Relaxed structures: Pa-3 PtAs2(100) on Cmc21 Sr2Nb2O7(010)

2 cells of PtAs2(100) on 3 of Sr2Nb2O7(010), with [010] along [001]; the film is strained by −0.9% and −4.7% in the plane and +2.0% along its normal. The learned potential PET-MAD placed the film on the substrate, for up to three pairs of terminations. DFT then relaxed up to 6 Å on each side of the interface, with the rest of the substrate held and the rest of the film rigid, and the same atoms of each slab alone.

The interface (64 As, 24 Nb, 84 O, 32 Pt and 24 Sr atoms), relaxed in r2SCAN+rVV10:
228
Lattice="0 5.7132 0 -11.8827 0 0 0 0 64" pbc="T T F"
O -11.88 1.044 7.152
O -7.919 1.044 7.152
O -3.958 1.044 7.152
O -11.88 3.892 7.529
O -7.919 3.892 7.529
O -3.958 3.892 7.529
Sr -9.9 2.408 7.841
Sr -5.94 2.408 7.841
Sr -1.979 2.408 7.841
Nb -11.878 5.456 8.423
Nb -7.917 5.456 8.423
Nb -3.956 5.456 8.423
O -9.9 5.666 8.805
O -5.94 5.666 8.805
O -1.979 5.666 8.805
O -11.881 1.749 9.832
O -7.92 1.749 9.832
O -3.959 1.749 9.832
O -11.881 4.607 10.377
O -7.92 4.607 10.377
O -3.959 4.607 10.377
Nb -11.871 2.877 11.287
Nb -7.91 2.877 11.287
Nb -3.949 2.877 11.287
Sr -9.897 0.021 11.439
Sr -5.936 0.021 11.439
Sr -1.975 0.021 11.439
O -9.901 2.993 11.522
O -5.94 2.993 11.522
O -1.979 2.993 11.522
O -7.922 1.424 12.629
O -3.961 1.424 12.629
O 0 1.424 12.629
O -7.922 4.28 13.044
O -3.961 4.28 13.044
O 0 4.28 13.044
O -9.902 0.142 14.14
O -5.941 0.142 14.14
O -1.98 0.142 14.14
Sr -9.902 2.875 14.214
Sr -5.941 2.875 14.214
Sr -1.98 2.875 14.214
Nb -7.922 0.006 14.391
Nb -3.961 0.006 14.391
Nb 0 0.006 14.391
O -7.922 1.74 15.309
O -3.961 1.74 15.309
O 0 1.74 15.309
O -7.922 4.558 15.811
O -3.961 4.558 15.811
O 0 4.558 15.811
O -9.902 2.883 16.864
O -5.941 2.883 16.864
O -1.98 2.883 16.864
Nb -7.922 2.689 17.166
Nb -3.961 2.689 17.166
Nb 0 2.689 17.166
O -7.922 1.18 18.178
O -3.961 1.18 18.178
O 0 1.18 18.178
Sr -9.902 5.352 18.334
Sr -5.941 5.352 18.334
Sr -1.98 5.352 18.334
O -7.922 3.9 18.579
O -3.961 3.9 18.579
O 0 3.9 18.579
O -9.902 1.043 20.42
O -5.941 1.043 20.42
O -1.98 1.043 20.42
Sr -7.922 2.495 20.665
Sr -3.961 2.495 20.665
Sr 0 2.495 20.665
O -9.902 4.036 20.822
O -5.941 4.036 20.822
O -1.98 4.036 20.822
Nb -9.902 5.546 21.833
Nb -5.941 5.546 21.833
Nb -1.98 5.546 21.833
O -7.922 0.026 22.136
O -3.961 0.026 22.136
O 0 0.026 22.136
O -9.902 1.701 23.188
O -5.941 1.701 23.188
O -1.98 1.701 23.188
O -9.902 4.597 23.691
O -5.941 4.597 23.691
O -1.98 4.597 23.691
Nb -9.902 2.863 24.609
Nb -5.941 2.863 24.609
Nb -1.98 2.863 24.609
Sr -7.922 0.018 24.785
Sr -3.961 0.018 24.785
Sr 0 0.018 24.785
O -7.922 2.998 24.86
O -3.961 2.998 24.86
O 0 2.998 24.86
O -9.902 1.424 25.955
O -5.941 1.424 25.955
O -1.98 1.424 25.955
O -9.902 4.28 26.371
O -5.941 4.28 26.371
O -1.98 4.28 26.371
O -11.86 0.189 27.429
O -7.945 0.154 27.443
O -3.959 0.074 27.538
Sr -3.965 2.871 27.495
Sr -7.913 2.888 27.55
Sr -0.001 2.887 27.559
Nb -9.906 0.003 27.71
Nb -5.958 0.008 27.725
Nb -1.967 0.018 27.712
O -5.956 1.772 28.561
O -1.976 1.77 28.571
O -9.885 1.745 28.653
O -6.13 4.549 29.12
O -1.742 4.566 29.116
O -9.957 4.605 29.205
O -3.952 3.075 30.104
O -11.84 2.74 30.229
O -7.966 2.842 30.263
Nb -9.896 2.543 30.529
Nb -5.882 2.674 30.471
Nb -2.027 2.683 30.476
O -5.785 1.03 31.198
Sr -0.069 5.352 31.195
O -2.147 1.064 31.253
O -9.867 0.968 31.37
Sr -7.824 5.294 31.422
O -1.857 3.891 31.841
O -5.977 3.835 31.878
Sr -3.949 5.247 31.909
O -9.977 3.639 32.226
As -6.816 1.407 34.018
As -0.874 1.402 33.999
As -9.719 3.016 34.004
As -3.838 2.885 34.057
Pt -10.556 0.846 34.831
Pt -4.618 0.765 34.916
Pt -7.55 3.62 34.856
Pt -1.654 3.565 34.912
As -11.255 4.308 35.403
As -2.332 0.135 35.455
As -8.268 0.181 35.463
As -5.288 4.204 35.479
As -11.349 1.404 37.088
As -5.421 1.39 37.141
As -8.362 2.984 37.104
As -2.444 2.992 37.119
Pt -1.719 0.766 37.827
Pt -10.622 3.635 37.792
Pt -4.697 3.626 37.849
Pt -7.667 0.758 37.857
As -9.936 0.14 38.553
As -3.986 0.137 38.574
As -6.963 4.255 38.572
As -1.013 4.263 38.556
As -6.963 1.401 40.142
As -1.022 1.401 40.142
As -9.936 2.998 40.136
As -3.995 2.998 40.136
Pt -10.63 0.767 40.875
Pt -4.688 0.767 40.875
Pt -7.658 3.625 40.875
Pt -1.717 3.625 40.875
As -8.357 0.133 41.611
As -2.416 0.133 41.611
As -11.319 4.248 41.61
As -5.378 4.248 41.61
As -11.322 1.393 43.194
As -5.381 1.393 43.194
As -8.357 2.99 43.197
As -2.416 2.99 43.197
Pt -7.659 0.766 43.933
Pt -1.717 0.766 43.933
Pt -10.632 3.624 43.931
Pt -4.691 3.624 43.931
As -9.94 0.143 44.669
As -3.998 0.143 44.669
As -6.963 4.257 44.667
As -1.022 4.257 44.667
As -9.936 2.998 46.25
As -3.995 2.998 46.25
As -6.963 1.401 46.255
As -1.022 1.401 46.255
Pt -10.63 0.767 46.989
Pt -4.688 0.767 46.989
Pt -7.658 3.625 46.989
Pt -1.717 3.625 46.989
As -8.357 0.133 47.724
As -2.416 0.133 47.724
As -11.319 4.248 47.724
As -5.378 4.248 47.724
As -11.322 1.393 49.307
As -5.381 1.393 49.307
As -8.357 2.99 49.31
As -2.416 2.99 49.31
Pt -7.659 0.766 50.046
Pt -1.717 0.766 50.046
Pt -10.632 3.624 50.045
Pt -4.691 3.624 50.045
As -9.94 0.143 50.783
As -3.998 0.143 50.783
As -6.963 4.257 50.781
As -1.022 4.257 50.781
As -6.965 1.412 52.369
As -1.024 1.412 52.369
As -9.931 2.988 52.367
As -3.989 2.988 52.367
Pt -10.647 0.773 53.098
Pt -4.706 0.773 53.098
Pt -7.674 3.63 53.1
Pt -1.732 3.63 53.1
As -8.381 0.147 53.813
As -2.44 0.147 53.813
As -11.35 4.254 53.811
As -5.408 4.254 53.811
As -11.304 1.383 55.502
As -5.363 1.383 55.502
As -8.337 3.017 55.501
As -2.396 3.017 55.501
Pt -7.667 0.719 56.034
Pt -1.725 0.719 56.034
Pt -10.641 3.682 56.034
Pt -4.7 3.682 56.034
As -9.849 0.112 56.936
As -3.907 0.112 56.936
As -6.883 4.288 56.937
As -0.941 4.288 56.937

The strained slab of Pa-3 PtAs2(100) alone (64 As and 32 Pt atoms), relaxed in r2SCAN+rVV10:
96
Lattice="0 5.7132 0 -11.8827 0 0 0 0 36" pbc="T T F"
As -6.739 1.441 6.523
As -0.798 1.441 6.523
As -9.709 2.998 6.522
As -3.768 2.998 6.523
Pt -10.512 0.848 7.468
Pt -4.571 0.848 7.468
Pt -7.542 3.592 7.468
Pt -1.6 3.592 7.468
As -8.206 0.184 7.984
As -2.264 0.184 7.984
As -11.176 4.255 7.982
As -5.235 4.255 7.982
As -11.317 1.419 9.648
As -5.376 1.419 9.648
As -8.347 3.02 9.648
As -2.405 3.02 9.648
Pt -7.627 0.786 10.362
Pt -1.685 0.786 10.362
Pt -10.598 3.654 10.36
Pt -4.657 3.654 10.36
As -9.894 0.154 11.099
As -3.953 0.154 11.099
As -6.924 4.286 11.1
As -0.983 4.286 11.1
As -6.922 1.42 12.682
As -0.981 1.42 12.682
As -9.896 3.018 12.677
As -3.954 3.018 12.677
Pt -10.589 0.787 13.415
Pt -4.648 0.787 13.415
Pt -7.618 3.644 13.416
Pt -1.676 3.644 13.416
As -8.316 0.153 14.151
As -2.375 0.153 14.151
As -11.278 4.267 14.151
As -5.337 4.267 14.151
As -11.281 1.412 15.734
As -5.34 1.412 15.734
As -8.316 3.009 15.737
As -2.375 3.009 15.737
Pt -7.618 0.785 16.473
Pt -1.677 0.785 16.473
Pt -10.591 3.644 16.472
Pt -4.65 3.644 16.472
As -9.899 0.162 17.21
As -3.958 0.162 17.21
As -6.922 4.276 17.208
As -0.981 4.276 17.208
As -6.922 1.42 18.796
As -0.981 1.42 18.796
As -9.896 3.018 18.79
As -3.954 3.018 18.79
Pt -10.589 0.787 19.529
Pt -4.648 0.787 19.529
Pt -7.618 3.644 19.529
Pt -1.676 3.644 19.529
As -8.316 0.153 20.265
As -2.375 0.153 20.265
As -11.278 4.267 20.264
As -5.337 4.267 20.264
As -11.281 1.412 21.848
As -5.34 1.412 21.848
As -8.316 3.009 21.851
As -2.375 3.009 21.851
Pt -7.618 0.785 22.587
Pt -1.677 0.785 22.587
Pt -10.591 3.644 22.585
Pt -4.65 3.644 22.585
As -9.899 0.162 23.323
As -3.958 0.162 23.323
As -6.922 4.276 23.321
As -0.981 4.276 23.321
As -6.925 1.431 24.909
As -0.983 1.431 24.909
As -9.89 3.007 24.908
As -3.949 3.007 24.908
Pt -10.607 0.792 25.639
Pt -4.665 0.792 25.639
Pt -7.633 3.65 25.641
Pt -1.692 3.65 25.641
As -8.341 0.166 26.353
As -2.399 0.166 26.353
As -11.309 4.273 26.352
As -5.368 4.273 26.352
As -11.263 1.403 28.042
As -5.322 1.403 28.042
As -8.297 3.036 28.042
As -2.355 3.036 28.042
Pt -7.626 0.738 28.574
Pt -1.685 0.738 28.574
Pt -10.601 3.701 28.575
Pt -4.659 3.701 28.575
As -9.808 0.131 29.476
As -3.867 0.131 29.476
As -6.842 4.308 29.478
As -0.9 4.308 29.478
